Relaxed structures from a DFT study of the superlattice intrinsic stacking fault on (1 1 1) with displacement vector 1/3[-1 -1 2] in L12 Al3Li

They can include metastable forms and reference structures, such as a clean host or a free molecule. Learned potentials proposed many of the starting structures, and made any amorphous part.

The faulted cell (54 Al and 18 Li atoms), relaxed in r2SCAN:
72
Lattice="5.6582 0 -0.0002 2.8291 4.9001 -0.0016 -2.8307 -1.6462 41.6153" pbc="T T T"
Li 0 0 0
Al 2.829 0 0
Al 1.415 2.45 0
Al 4.244 2.45 0
Li 2.831 1.631 2.308
Al 5.66 1.631 2.307
Al 4.245 4.081 2.309
Al 7.076 4.081 2.309
Al 1.416 0.813 4.615
Al 4.248 0.812 4.614
Al 2.832 3.264 4.614
Li 5.661 3.263 4.621
Li 0.003 -0.005 6.928
Al 2.833 -0.005 6.931
Al 1.417 2.445 6.932
Al 4.247 2.446 6.933
Li 2.83 1.628 9.25
Al 5.66 1.635 9.246
Al 4.252 4.073 9.246
Al 7.067 4.074 9.248
Li -0.002 -0.008 11.558
Al 2.827 -0.015 11.561
Al 1.406 2.446 11.561
Al 4.249 2.446 11.56
Li 2.826 1.624 13.88
Al 5.654 1.625 13.876
Al 4.241 4.074 13.876
Al 7.069 4.074 13.875
Al 1.412 0.807 16.193
Al 4.239 0.807 16.193
Al 2.826 3.256 16.193
Li 5.655 3.256 16.187
Li -0.003 -0.011 18.499
Al 2.826 -0.011 18.5
Al 1.413 2.439 18.499
Al 4.24 2.439 18.499
Al -0.002 1.621 20.807
Li 2.827 1.621 20.807
Al 1.413 4.071 20.806
Al 4.242 4.071 20.806
Al 1.415 0.802 23.116
Al 4.242 0.802 23.116
Al 2.829 3.252 23.115
Li 5.658 3.252 23.115
Li 0 -0.015 25.428
Al 2.829 -0.015 25.422
Al 1.416 2.434 25.422
Al 4.243 2.434 25.422
Al -1.414 -0.833 27.74
Al 1.414 -0.833 27.739
Al 0.001 1.616 27.739
Li 2.829 1.617 27.735
Al 1.406 0.795 30.054
Al 4.249 0.795 30.053
Li 5.657 3.249 30.057
Al 2.828 3.256 30.053
Al -1.412 -0.833 32.367
Al 1.403 -0.832 32.369
Al -0.005 1.607 32.368
Li 2.825 1.614 32.365
Al 1.408 0.795 34.682
Al 4.238 0.796 34.683
Al 2.822 3.247 34.683
Li 5.652 3.246 34.687
Li -0.006 -0.022 36.994
Al 2.823 -0.023 37
Al 1.407 2.429 37
Al 4.238 2.428 37
Al -1.421 -0.84 39.306
Al 1.41 -0.84 39.306
Al -0.005 1.61 39.307
Li 2.824 1.61 39.307
